Relaxed structures from a DFT study of an ordered monolayer of the alkyne C20H38 (R-C≡CH → RCC* + ½ H2, R = octadecyl) on bare Ru(0001)

They can include metastable forms, forms that only their symmetry keeps from distorting, and reference structures, such as a clean host or a free molecule. Many lattices were held, and may come from another functional. Learned potentials proposed many of the starting structures, and made any amorphous part.

A slab (20 C, 37 H and 12 Ru atoms), relaxed in rev-vdW-DF2 with the first 6 atoms held:
69
Lattice="-4.0455 -2.3357 0 0 -4.6713 0 0 0 48" pbc="T T F"
Ru -2.697 -3.114 1
Ru 0 -3.114 1
Ru -1.349 -0.779 1
Ru -1.349 -3.893 3.126
Ru -2.697 -1.557 3.126
Ru 0 -1.557 3.126
Ru -2.715 -3.125 5.217
Ru -0.019 -3.115 5.277
Ru -1.359 -0.796 5.277
Ru -1.339 -3.9 7.35
Ru -2.697 -6.218 7.351
Ru -0.069 -1.599 7.527
C -2.703 -3.119 8.657
C -1.548 -2.449 9.064
C -1.072 -2.165 10.467
H -0.052 -2.581 10.576
H -0.944 -1.071 10.57
H -2.082 -3.787 11.497
H -2.986 -2.264 11.486
C -1.969 -2.689 11.59
H -0.36 -2.752 13.03
C -1.384 -2.332 12.956
H -1.258 -1.232 13.017
H -2.339 -3.905 14.105
H -3.224 -2.373 14.103
C -2.205 -2.806 14.155
H -0.537 -2.864 15.53
C -1.555 -2.428 15.487
H -1.409 -1.329 15.521
H -2.483 -3.966 16.7
C -2.343 -2.867 16.722
H -3.362 -2.433 16.684
C -1.664 -2.464 18.032
H -1.519 -1.365 18.045
H -0.645 -2.9 18.065
H -2.581 -3.982 19.278
C -2.432 -2.884 19.287
H -3.449 -2.442 19.262
H -0.715 -2.914 20.605
C -1.732 -2.475 20.585
H -1.584 -1.377 20.591
H -2.63 -3.989 21.849
H -3.504 -2.452 21.833
C -2.485 -2.89 21.85
C -1.775 -2.472 23.139
H -1.63 -1.373 23.138
H -0.757 -2.909 23.155
H -2.657 -3.982 24.418
C -2.519 -2.882 24.411
H -3.541 -2.452 24.395
H -0.782 -2.873 25.704
C -1.807 -2.452 25.693
H -1.678 -1.351 25.689
H -2.664 -3.972 26.976
C -2.538 -2.87 26.969
H -3.565 -2.451 26.96
C -1.823 -2.433 28.248
H -1.698 -1.331 28.238
H -0.797 -2.851 28.256
H -2.673 -3.948 29.542
C -2.55 -2.846 29.527
H -3.577 -2.43 29.519
H -0.806 -2.815 30.806
C -1.832 -2.399 30.802
H -1.709 -1.3 30.781
H -2.659 -3.909 32.146
C -2.561 -2.812 32.08
H -3.58 -2.389 32.11
H -2.029 -2.468 32.98

A slab (20 C, 37 H and 12 Ru atoms), relaxed in rev-vdW-DF2 with the first 6 atoms held:
69
Lattice="-4.0455 -2.3357 0 0 -4.6713 0 0 0 48" pbc="T T F"
Ru -2.697 -3.114 1
Ru 0 -3.114 1
Ru -1.349 -0.779 1
Ru -1.349 -3.893 3.126
Ru -2.697 -1.557 3.126
Ru 0 -1.557 3.126
Ru -0.018 -3.129 5.215
Ru -1.367 -5.45 5.272
Ru -2.708 -3.132 5.281
Ru -4.044 -3.9 7.333
Ru -2.678 -1.578 7.357
Ru -1.42 -3.945 7.531
C -4.037 -5.483 8.646
C -2.952 -4.704 9.059
C -2.661 -4.272 10.474
H -1.735 -3.679 10.511
H -3.482 -3.585 10.767
H -1.749 -1.419 11.226
H -3.507 -6.022 11.436
C -2.584 -5.412 11.491
C -2.401 -4.857 12.9
H -1.483 -4.236 12.93
H -3.235 -4.159 13.117
H -1.478 -1.913 13.837
H -3.241 -6.537 13.978
C -2.333 -5.901 14.01
C -2.212 -5.254 15.387
H -1.305 -4.616 15.412
H -3.065 -4.559 15.531
H -1.295 -2.237 16.447
H -3.062 -2.219 16.521
C -2.169 -1.563 16.555
C -2.109 -5.524 17.905
H -1.218 -4.866 17.933
H -2.982 -4.846 17.994
H -1.197 -2.459 19.039
H -2.965 -2.46 19.077
C -2.08 -1.792 19.108
C -2.053 -5.714 20.438
H -2.936 -5.045 20.496
H -1.17 -5.044 20.462
H -2.914 -2.621 21.646
H -1.147 -2.622 21.611
C -2.029 -1.952 21.664
H -2.886 -5.18 23.028
H -1.12 -5.173 22.984
C -2.001 -1.175 22.977
H -2.85 -2.73 24.223
H -1.084 -2.733 24.168
C -1.965 -2.063 24.219
H -1.04 -5.263 25.506
C -1.92 -1.265 25.521
H -2.805 -5.27 25.574
H -0.985 -2.807 26.719
H -2.75 -2.804 26.8
C -1.866 -2.136 26.775
H -0.923 -0.648 28.031
H -2.687 -5.326 28.121
C -1.803 -1.322 28.066
H -0.853 -2.845 29.278
C -1.736 -2.177 29.33
H -2.617 -2.848 29.368
H -2.547 -5.343 30.65
C -1.672 -1.348 30.613
H -0.786 -0.686 30.572
H -0.735 -2.855 31.885
C -1.624 -2.2 31.88
H -2.512 -2.85 31.955
H -1.586 -1.576 32.787

A slab (20 C, 37 H and 12 Ru atoms), relaxed in rev-vdW-DF2 with the first 6 atoms held:
69
Lattice="-4.0455 -2.3357 0 0 -4.6713 0 0 0 48" pbc="T T F"
Ru -2.697 -3.114 1
Ru 0 -3.114 1
Ru -1.349 -0.779 1
Ru -1.349 -3.893 3.126
Ru -2.697 -1.557 3.126
Ru 0 -1.557 3.126
Ru -1.348 -5.428 5.217
Ru -2.687 -3.096 5.276
Ru -0.009 -3.097 5.278
Ru -4.038 -3.895 7.348
Ru -2.709 -6.232 7.352
Ru -1.349 -3.809 7.529
C -1.353 -5.439 8.657
C -1.334 -2.104 9.065
C -1.304 -2.654 10.47
H -2.178 -3.319 10.599
H -0.424 -3.319 10.558
H -0.4 -0.941 11.447
H -2.17 -5.626 11.506
C -1.276 -1.604 11.584
H -0.333 -2.926 13.009
C -1.224 -2.269 12.959
H -2.097 -2.943 13.068
H -2.086 -5.312 14.105
C -1.195 -1.299 14.14
H -0.318 -0.627 14.051
H -0.255 -2.685 15.508
C -1.149 -2.03 15.482
H -2.02 -2.712 15.552
H -0.257 -0.434 16.649
H -2.025 -5.125 16.685
C -1.133 -1.111 16.703
H -0.206 -2.544 18.032
C -1.099 -1.886 18.02
H -1.972 -2.568 18.064
H -0.214 -0.322 19.232
H -1.982 -5.014 19.258
C -1.09 -1.001 19.266
H -1.941 -2.48 20.596
H -0.174 -2.467 20.569
C -1.062 -1.803 20.566
H -1.936 -4.942 21.823
C -1.05 -0.937 21.825
H -0.169 -0.265 21.802
H -1.912 -2.427 23.137
H -0.145 -2.418 23.117
C -1.032 -1.753 23.117
H -1.902 -4.894 24.38
C -1.022 -0.897 24.383
H -0.134 -0.233 24.372
H -1.909 -2.388 25.676
H -0.143 -2.401 25.669
C -1.021 -1.725 25.668
H -1.888 -4.873 26.94
C -1.011 -0.88 26.941
H -0.121 -0.219 26.938
H -1.911 -2.373 28.223
H -0.145 -2.398 28.22
C -1.019 -1.716 28.221
H -1.88 -4.866 29.498
C -1.006 -0.877 29.498
H -0.113 -0.22 29.499
H -1.914 -2.37 30.768
H -0.151 -2.402 30.769
C -1.02 -1.718 30.775
C -1.006 -0.876 32.05
H -1.88 -4.875 32.092
H -0.103 -0.243 32.098
H -1.022 -1.506 32.953

A slab (40 C, 74 H and 28 Ru atoms), relaxed in rev-vdW-DF2 with the first 14 atoms held:
142
Lattice="-9.4395 2.3357 0 0 -4.6713 0 0 0 48" pbc="T T F"
Ru -5.394 -3.114 1
Ru -2.697 -3.114 1
Ru 0 -3.114 1
Ru -6.742 -0.779 1
Ru -4.045 -0.779 1
Ru -1.349 -0.779 1
Ru -8.091 1.557 1
Ru -1.349 -3.893 3.126
Ru -8.091 -1.557 3.126
Ru -5.394 -1.557 3.126
Ru -2.697 -1.557 3.126
Ru 0 -1.557 3.126
Ru -6.742 0.779 3.126
Ru -4.045 0.779 3.126
Ru -0.008 -3.107 5.214
Ru -4.036 -0.769 5.222
Ru -5.383 -3.114 5.286
Ru -2.72 -3.097 5.288
Ru -6.739 -0.753 5.257
Ru -1.333 -0.763 5.298
Ru -8.099 1.556 5.28
Ru -6.739 0.793 7.331
Ru -1.376 -3.901 7.362
Ru -8.01 -1.598 7.353
Ru -5.447 -1.598 7.362
Ru -2.667 -1.567 7.377
Ru -9.43 0.879 7.531
Ru -4.048 0.864 7.565
C -9.4 -0.787 8.596
C -4.053 -0.806 8.65
C -9.424 -2.124 9.033
C -4.179 -2.133 9.087
H -8.03 0.475 10.262
C -4.381 -2.607 10.513
C 0 -0.233 10.473
H -5.062 1.196 10.496
H -2.523 -3.7 10.608
H -0.882 -0.883 10.622
H -7.304 -2.682 10.824
C -8.194 1.341 10.93
H -0.133 -4.013 11.115
H -4.889 -1.798 11.078
C -3.097 -3.011 11.253
H -2.463 -2.116 11.411
H -7.123 -0.903 12.203
H -3.973 0.055 12.398
C -8.355 0.867 12.371
H -9.312 0.313 12.459
C -3.408 -3.684 12.597
H -1.462 0.07 12.834
H -6.263 0.519 12.805
C -7.224 -0.025 12.87
H -8.453 1.742 13.043
H -4.088 -3.036 13.187
C -2.178 -4.022 13.443
H -1.655 -3.087 13.727
H -6.266 -2.296 14.204
C -7.454 -0.489 14.306
H -3.031 -1.087 14.406
H -8.428 -1.014 14.368
C -2.51 -0.155 14.704
C -6.355 -1.398 14.847
H -5.381 -0.877 14.778
H -0.551 -1.052 14.91
H -7.548 0.397 14.963
H -3.231 0.41 15.328
C -1.284 -0.518 15.545
H -0.778 -4.263 15.881
H -5.415 1.038 16.222
C -6.6 -1.825 16.292
H -7.576 -2.344 16.362
H -2.129 -2.307 16.42
H -4.527 -2.207 16.77
C -1.616 -1.386 16.762
C -5.502 -2.726 16.851
H -6.692 -0.923 16.928
H -9.099 0.039 16.946
H -2.343 -0.855 17.406
C -0.392 -1.775 17.594
H -9.321 1.476 17.951
H -4.552 -0.27 18.236
C -5.739 -3.135 18.303
H -1.249 -3.578 18.432
H -6.715 1.019 18.385
H -3.664 -3.512 18.777
C -0.731 -2.667 18.791
H -5.825 -2.226 18.93
C -4.638 0.639 18.863
H -8.223 -1.262 18.966
H -1.457 -2.144 19.444
C -8.95 -0.739 19.619
H -8.432 0.169 19.983
H -3.676 -1.569 20.251
C -4.87 0.233 20.316
H -5.845 -0.287 20.402
H -0.378 -0.206 20.445
C -9.296 -1.635 20.809
H -2.794 -0.137 20.797
C -3.767 -0.661 20.879
H -4.958 1.143 20.942
H -7.353 -2.575 20.986
H -0.581 -3.447 21.463
C -8.079 -2.05 21.637
H -7.558 -1.144 22.003
H -2.804 -2.869 22.278
C -4.005 -1.069 22.331
H -4.978 -1.592 22.41
H -8.951 0.819 22.464
H -1.932 -1.434 22.833
C -8.432 1.728 22.827
C -2.904 -1.961 22.904
H -4.099 -0.16 22.956
H -6.49 0.788 23.022
H -9.161 2.254 23.475
C -7.22 1.318 23.665
H -6.701 -2.445 24.028
H -1.94 -4.156 24.319
H -4.13 -2.898 24.419
C -3.159 -2.369 24.354
H -8.094 -0.479 24.497
C -2.061 -3.251 24.946
H -1.092 -2.716 24.895
C -7.582 0.434 24.859
H -3.27 -1.458 24.975
H -5.644 -0.507 25.084
H -8.319 0.964 25.492
C -6.379 0.035 25.713
H -5.861 0.948 26.065
C -2.337 -3.671 26.39
H -1.073 -0.778 26.38
H -3.297 0.455 26.431
H -7.263 -1.744 26.562
C -6.75 -0.83 26.918
H -0.268 -3.99 27.002
H -2.473 -2.768 27.013
C -1.225 0.134 26.982
H -4.797 -1.768 27.18
H -7.489 -0.288 27.538
C -5.545 -1.217 27.774
H -1.455 -0.179 28.012
H -5.048 -0.322 28.185
H -5.836 -1.857 28.622

A slab (40 C, 74 H and 28 Ru atoms), relaxed in rev-vdW-DF2 with the first 14 atoms held:
142
Lattice="-9.4395 2.3357 0 0 -4.6713 0 0 0 48" pbc="T T F"
Ru -5.394 -3.114 1
Ru -2.697 -3.114 1
Ru 0 -3.114 1
Ru -6.742 -0.779 1
Ru -4.045 -0.779 1
Ru -1.349 -0.779 1
Ru -8.091 1.557 1
Ru -1.349 -3.893 3.126
Ru -8.091 -1.557 3.126
Ru -5.394 -1.557 3.126
Ru -2.697 -1.557 3.126
Ru 0 -1.557 3.126
Ru -6.742 0.779 3.126
Ru -4.045 0.779 3.126
Ru -2.695 -3.109 5.243
Ru -0.002 -3.109 5.221
Ru -4.042 -0.782 5.242
Ru -5.399 -3.124 5.268
Ru -6.742 -0.764 5.274
Ru -1.315 -0.766 5.257
Ru -8.096 1.547 5.3
Ru -1.408 -3.947 7.334
Ru -2.722 -1.532 7.349
Ru -8.025 -1.605 7.376
Ru -5.418 -1.616 7.41
Ru -6.71 0.773 7.359
Ru -4.077 0.776 7.385
Ru -0.015 -1.479 7.551
C -9.423 -0.838 8.604
C -3.838 -2.204 8.778
C -0.23 -4.485 9.056
C -4.898 -2.938 9.173
H -1.477 -0.903 10.382
H -6.116 0.455 10.408
C -0.579 -0.262 10.455
H -8.601 0.457 10.51
C -5.366 1.258 10.514
H -3.653 -0.029 10.789
H -5.869 -2.571 11.03
H -0.856 -4.044 11.054
C -8.915 1.29 11.165
H -8.028 1.935 11.291
H -3.444 -3.066 11.436
C -4.169 0.772 11.351
H -0.852 -2.179 12.389
H -8.077 -0.998 12.462
C -9.356 0.738 12.517
H -5.217 -0.613 12.645
C -4.549 0.267 12.743
H -2.697 -0.814 13.004
C -8.287 -0.151 13.143
H -0.166 -0.768 13.206
H -7.341 0.416 13.21
H -5.135 1.041 13.277
C -3.329 -0.115 13.584
H -2.707 -3.883 13.755
H -7.425 -2.472 14.419
H -0.163 -3.569 14.488
C -8.639 -0.687 14.527
H -4.26 -1.684 14.742
C -3.677 -0.76 14.928
C -7.55 -1.598 15.087
H -6.583 -1.06 15.06
H -1.745 -1.7 15.154
H -8.799 0.163 15.219
H -4.344 -0.088 15.505
C -2.447 -1.108 15.771
H -1.908 -0.176 16.038
H -6.622 0.788 16.382
C -7.809 -2.079 16.511
H -8.781 2.063 16.559
H -3.308 -2.824 16.765
H -5.729 -2.467 16.944
C -6.701 -2.991 17.033
C -2.771 -1.895 17.044
H -0.815 -2.801 17.216
H -7.906 -1.203 17.181
H -3.474 -1.314 17.674
C -1.533 -2.262 17.865
H -1.015 -1.336 18.186
H -5.719 -0.568 18.35
C -6.901 1.239 18.48
H -7.873 0.716 18.578
H -2.363 -4.045 18.765
H -4.811 0.856 18.873
C -5.781 0.335 18.989
C -1.84 -3.125 19.091
H -6.972 -2.537 19.129
H -9.319 -1.696 19.223
H -2.549 -2.59 19.752
C -0.594 -3.512 19.891
H -0.076 -2.594 20.232
H -4.776 -1.891 20.323
C -5.959 -0.085 20.446
H -6.931 -0.604 20.564
H -1.417 -0.645 20.758
H -3.866 -0.464 20.838
C -4.837 -0.984 20.957
C -0.892 -4.402 21.099
H -6.021 0.82 21.082
H -8.373 1.688 21.208
H -1.598 -3.882 21.775
C -9.082 2.205 21.884
H -8.559 -1.554 22.23
H -3.832 -3.203 22.306
C -5.017 -1.397 22.416
H -5.989 -1.915 22.534
H -0.462 -1.941 22.742
H -2.926 -1.776 22.826
C -3.898 -2.296 22.938
H -5.08 -0.489 23.048
C -9.381 1.309 23.087
H -7.423 0.39 23.21
H -0.652 -0.51 23.76
C -8.134 0.912 23.879
H -7.612 1.827 24.221
H -2.892 0.169 24.311
C -4.092 -2.705 24.397
H -5.062 -3.23 24.503
H -8.959 -0.891 24.744
H -2.004 -3.067 24.837
C -2.974 -3.593 24.938
H -4.171 -1.795 25.023
C -8.444 0.028 25.086
H -6.495 -0.901 25.252
H -9.164 0.55 25.745
C -7.209 -0.357 25.9
H -6.685 0.562 26.227
H -1.94 -1.122 26.333
C -3.182 0.669 26.397
H -4.145 0.135 26.488
H -8.054 -2.131 26.796
H -1.09 -4.341 26.909
C -2.053 -0.206 26.937
H -3.278 -3.095 27.02
C -7.536 -1.211 27.125
H -5.571 -2.135 27.332
H -8.257 -0.668 27.763
C -6.301 -1.583 27.945
H -2.235 -0.512 27.979
H -5.796 -0.683 28.331
H -6.561 -2.216 28.807

A slab (40 C, 74 H and 28 Ru atoms), relaxed in rev-vdW-DF2 with the first 14 atoms held:
142
Lattice="-9.4395 2.3357 0 0 -4.6713 0 0 0 48" pbc="T T F"
Ru -5.394 -3.114 1
Ru -2.697 -3.114 1
Ru 0 -3.114 1
Ru -6.742 -0.779 1
Ru -4.045 -0.779 1
Ru -1.349 -0.779 1
Ru -8.091 1.557 1
Ru -1.349 -3.893 3.126
Ru -8.091 -1.557 3.126
Ru -5.394 -1.557 3.126
Ru -2.697 -1.557 3.126
Ru 0 -1.557 3.126
Ru -6.742 0.779 3.126
Ru -4.045 0.779 3.126
Ru -4.057 -0.77 5.218
Ru -1.349 -0.746 5.238
Ru -8.069 1.565 5.22
Ru -5.384 -3.093 5.31
Ru -2.71 -3.116 5.281
Ru -9.425 -0.792 5.272
Ru -6.762 -0.765 5.304
Ru -1.346 -3.883 7.324
Ru -2.621 -1.591 7.337
Ru -0.03 -1.593 7.3
Ru -5.441 -1.559 7.388
Ru -6.701 0.776 7.396
Ru -8.119 -1.5 7.629
Ru -4.021 0.889 7.577
C -4.028 -0.803 8.611
C -8.093 1.432 8.69
C -3.875 -2.128 9.065
C -8.504 0.148 9.109
H -0.727 -3.083 10.024
C -9.25 -0.23 10.371
H -2.798 -3.253 10.521
C -3.62 -2.517 10.502
H -5.142 0.636 10.718
H -8.134 -2.01 10.902
H -0.151 -1.634 10.863
H -3.265 -1.618 11.047
H -5.666 -2.424 11.24
C -4.809 -3.124 11.251
C -8.598 -1.146 11.414
H -1.021 0.185 11.809
H -7.789 -0.614 11.947
C -0.241 -3.955 12.392
C -4.406 -3.467 12.687
H -3.473 0.607 12.667
H -0.752 -3.073 12.825
H -5.699 -0.506 12.9
H -8.698 1.257 13.114
H -4.156 -2.536 13.236
C -5.473 0.428 13.451
H -6.416 1.009 13.467
C -9.22 2.14 13.529
H -1.691 -1.188 13.758
H -8.478 -2.004 14.158
C -0.956 -0.657 14.398
H -1.49 0.233 14.787
H -4.11 -0.474 14.873
C -5.072 0.074 14.882
H -6.296 -1.697 14.992
H -0.035 -2.453 15.185
H -4.892 1.002 15.461
C -0.565 -1.56 15.569
C -6.135 -0.772 15.58
H -7.101 -0.23 15.559
H -2.49 -2.535 15.763
H -9.278 1.305 16.216
C -1.764 -2.004 16.411
H -2.296 -1.109 16.788
C -5.805 -1.151 17.021
H -7.016 1.733 17.03
H -4.836 -1.685 17.054
H -0.855 -3.798 17.217
C -1.389 -2.903 17.592
C -6.893 -2.024 17.644
H -7.863 -1.491 17.589
H -5.671 -0.234 17.627
H -3.317 0.799 17.773
H -0.667 -2.371 18.243
C -2.592 -3.346 18.426
H -3.124 -2.45 18.804
H -7.823 0.447 19.041
C -6.623 -2.427 19.092
H -5.652 -2.954 19.156
H -1.699 -0.477 19.229
C -2.224 0.423 19.606
H -8.696 1.882 19.591
H -6.519 -1.518 19.715
C -7.724 1.355 19.668
H -4.159 -0.532 19.792
H -1.496 -3.723 20.256
C -3.43 -0.008 20.442
H -3.955 0.893 20.816
H -8.685 -0.855 21.051
C -7.485 0.943 21.118
H -6.513 0.418 21.196
H -2.55 -1.813 21.254
H -0.123 -1.758 21.601
C -3.071 -0.908 21.625
H -7.39 -2.821 21.747
C -8.591 0.051 21.681
H -5.011 -1.854 21.807
H -2.343 -0.385 22.276
C -4.285 -1.326 22.457
H -4.808 -0.42 22.82
H -0.119 -4.494 23.072
C -8.353 -0.362 23.132
H -7.381 -0.887 23.208
H -3.412 -3.125 23.293
H -0.987 -3.061 23.635
C -0.016 -3.589 23.703
C -3.936 -2.217 23.651
H -5.876 -3.162 23.821
H -8.257 0.545 23.759
H -3.215 -1.687 24.304
C -5.159 -2.627 24.473
H -5.687 -1.717 24.82
H -0.987 -1.118 25.113
H -8.234 -2.207 25.21
C -9.2 -1.671 25.151
H -4.295 0.257 25.342
C -0.864 -0.212 25.739
H -1.83 0.327 25.682
C -4.824 1.169 25.682
H -9.082 -0.765 25.777
H -6.755 0.214 25.844
H -4.11 -2.964 26.336
C -6.055 0.769 26.496
H -6.592 -2.988 26.811
H -1.908 -2.38 27.178
C -0.604 -0.632 27.187
H -9.097 1.135 27.236
H -5.202 -1.004 27.443
C -5.719 -0.072 27.726
H -0.449 -4.399 27.804
C -1.742 -1.466 27.773
H -2.687 -0.897 27.775
H -6.626 -0.35 28.287
H -5.057 0.48 28.413
H -1.534 -1.774 28.81

A slab (20 C, 37 H and 16 Ru atoms), relaxed in rev-vdW-DF2 with the first 8 atoms held:
73
Lattice="2.697 4.6713 0 -2.697 4.6713 0 0 0 48" pbc="T T F"
Ru 0 1.557 1
Ru -1.348 3.893 1
Ru 1.348 3.893 1
Ru 0 6.228 1
Ru 0 3.114 3.126
Ru -1.349 5.45 3.126
Ru 1.348 5.45 3.126
Ru 0 7.786 3.126
Ru -1.349 3.907 5.236
Ru -0.01 1.573 5.28
Ru 1.347 3.898 5.253
Ru 0.01 6.245 5.282
Ru -1.353 5.504 7.343
Ru -0.084 3.055 7.383
Ru 1.347 5.432 7.407
Ru 0.071 7.725 7.385
C 1.328 3.939 8.678
C 1.369 2.601 9.015
H -0.732 1.447 10.24
H -0.927 5.518 10.18
C -1.315 6.543 10.33
C 0.001 1.784 10.997
H -0.593 7.054 10.999
H -0.323 2.791 11.325
H -2.269 4.511 11.818
H 0.648 4.855 11.973
C 0.009 0.805 12.171
C 1.325 5.218 12.77
H -1.999 5.834 12.96
H 0.888 6.17 13.132
H 1.801 3.257 13.546
H -0.697 3.54 13.731
C 1.356 4.204 13.914
C -0.016 3.91 14.521
H 2.038 4.566 14.708
H -0.465 4.856 14.887
H 0.478 1.952 15.299
H 0.675 6.909 15.501
C 0.034 2.899 15.666
C -1.333 2.606 16.285
H 0.721 3.268 16.452
H -1.777 3.553 16.655
H 1.865 5.32 17.059
H -0.635 5.601 17.266
C 1.42 6.265 17.429
C 0.055 5.968 18.051
H -0.588 1.963 18.214
H -0.39 6.913 18.425
H 0.561 4.008 18.816
H -1.939 4.286 19.034
C 0.117 4.952 19.191
C -1.246 4.653 19.817
H 0.808 5.319 19.974
H -1.689 5.597 20.194
H -0.733 2.694 20.579
H -0.534 7.632 20.808
C -1.178 3.636 20.956
C 0.159 8.006 21.586
H -0.485 4.005 21.736
H 2.41 4.277 21.96
H 0.689 6.055 22.357
H 0.887 1.625 22.584
C 0.235 6.995 22.731
C -1.122 6.683 23.361
H 0.924 7.373 23.51
H 1.117 2.952 23.727
H -0.584 4.743 24.149
H 2.288 4.981 24.372
C -1.044 5.681 24.514
C 0.287 0.708 25.129
H -0.361 6.072 25.291
H -0.169 1.621 25.546
H -2.339 4.639 25.942

A slab (20 C, 37 H and 16 Ru atoms), relaxed in rev-vdW-DF2 with the first 8 atoms held:
73
Lattice="-5.394 0 0 0 -4.6713 0 0 0 48" pbc="T T F"
Ru -2.697 -3.114 1
Ru 0 -3.114 1
Ru -4.045 -0.779 1
Ru -1.349 -0.779 1
Ru -4.045 -3.893 3.126
Ru -1.349 -3.893 3.126
Ru -2.697 -1.557 3.126
Ru 0 -1.557 3.126
Ru -1.349 -0.78 5.217
Ru -2.677 -3.112 5.283
Ru -0.02 -3.114 5.282
Ru -4.042 -0.759 5.259
Ru -4.047 -3.875 7.324
Ru -5.333 -1.595 7.36
Ru -2.769 -1.597 7.371
Ru -1.35 -3.801 7.545
C -1.354 -0.801 8.62
C -1.313 -2.135 9.05
H -0.221 -3.188 10.52
C -1.189 -2.655 10.466
H -1.959 -3.429 10.625
H -3.125 -0.584 11.062
H -0.62 -0.743 11.31
C -1.263 -1.602 11.574
C -2.676 -1.125 11.92
H -3.325 -2.007 12.091
H -0.819 -2.045 12.486
H -4.574 -3.911 12.855
H -2.05 -4.02 12.995
C -2.676 -0.243 13.173
C -4.059 -4.478 13.657
H -4.684 -0.702 13.842
H -2.172 -0.796 13.992
H -3.395 -2.722 14.739
H -0.53 -2.667 14.687
C -3.999 -3.63 14.93
C -5.371 -3.225 15.468
H -3.452 -4.192 15.714
H -0.579 -4.133 15.669
H -4.686 -1.47 16.538
H -1.815 -1.389 16.474
C -5.298 -2.372 16.736
C -1.276 -1.949 17.264
H -4.757 -2.933 17.525
H -1.889 -2.85 17.462
H -0.591 -0.194 18.332
H -3.115 -0.11 18.261
C -1.206 -1.094 18.529
C -2.578 -0.669 19.054
H -0.669 -1.655 19.321
H -3.191 -1.569 19.252
H -4.415 -3.49 20.045
H -1.893 -3.583 20.12
C -2.51 -4.482 20.318
C -3.882 -4.053 20.838
H -4.5 -0.281 21.031
H -1.975 -0.37 21.111
H -0.314 -2.191 21.814
H -3.19 -2.307 21.916
C -3.817 -3.2 22.105
C -5.191 -2.762 22.611
H -0.424 -3.657 22.79
H -3.296 -3.768 22.902
H -1.628 -0.9 23.573
H -4.515 -1.02 23.711
C -5.142 -1.917 23.885
C -1.131 -1.483 24.372
H -1.761 -2.379 24.524
H -4.632 -2.489 24.686
H -0.47 -4.428 25.532
C -1.088 -0.662 25.659
H -2.095 -0.341 25.97
H -0.652 -1.246 26.486

A slab (20 C, 37 H and 16 Ru atoms), relaxed in rev-vdW-DF2 with the first 8 atoms held:
73
Lattice="2.697 4.6713 0 -2.697 4.6713 0 0 0 48" pbc="T T F"
Ru 0 1.557 1
Ru -1.348 3.893 1
Ru 1.348 3.893 1
Ru 0 6.228 1
Ru 0 3.114 3.126
Ru -1.349 5.45 3.126
Ru 1.348 5.45 3.126
Ru 0 7.786 3.126
Ru 1.35 3.906 5.234
Ru 0.011 1.572 5.283
Ru -1.348 3.898 5.251
Ru -0.01 6.244 5.281
Ru 1.347 5.506 7.344
Ru 0.08 3.055 7.381
Ru -1.349 5.43 7.411
Ru -0.08 7.725 7.383
C -1.354 3.929 8.676
C -1.338 2.584 8.997
H 1.606 5.445 10.129
C 1.401 6.517 10.308
H 0.707 2.533 10.753
H 0.388 6.567 10.754
H -0.795 4.517 11.12
C -0.259 2.42 11.285
C -0.674 3.752 11.91
H -0.092 1.678 12.088
H -1.672 3.634 12.378
H 1.316 4.375 12.498
H -0.203 6.342 12.904
C 0.32 4.239 12.966
H 0.453 3.449 13.731
C -0.1 5.537 13.656
H -1.11 5.404 14.093
H -0.814 1.422 14.328
H 0.389 8.095 14.645
C 0.865 5.987 14.754
C 0.457 7.303 15.416
H 0.941 5.194 15.523
H -0.564 7.2 15.833
H -0.262 3.17 16.112
H -1.732 5.197 16.38
C -1.288 3.083 16.523
C -1.689 4.413 17.161
H -1.233 2.301 17.305
H -0.024 9.001 17.558
H 0.28 4.941 17.888
H -1.188 6.978 18.129
C -0.753 4.862 18.282
C -1.156 6.196 18.912
H -0.717 4.082 19.067
H 0.507 1.446 19.3
H 0.809 6.722 19.654
H 2.033 4.088 19.887
C -0.227 6.644 20.04
C -0.633 7.976 20.67
H -0.196 5.862 20.823
H 1.028 3.224 21.055
H -1.371 3.85 21.414
H -0.191 1.188 21.662
C 0.292 8.425 21.801
C -0.132 0.404 22.442
H 0.334 7.637 22.576
H 1.537 4.972 22.842
H -0.873 5.663 23.165
H 0.29 2.972 23.408
C -1.901 5.548 23.562
C 0.348 2.196 24.193
H -1.839 4.769 24.346
H -0.682 2.078 24.58
H -0.395 7.465 24.956
C 1.268 2.669 25.318
H 0.94 3.635 25.733
H -1.405 6.61 26.143
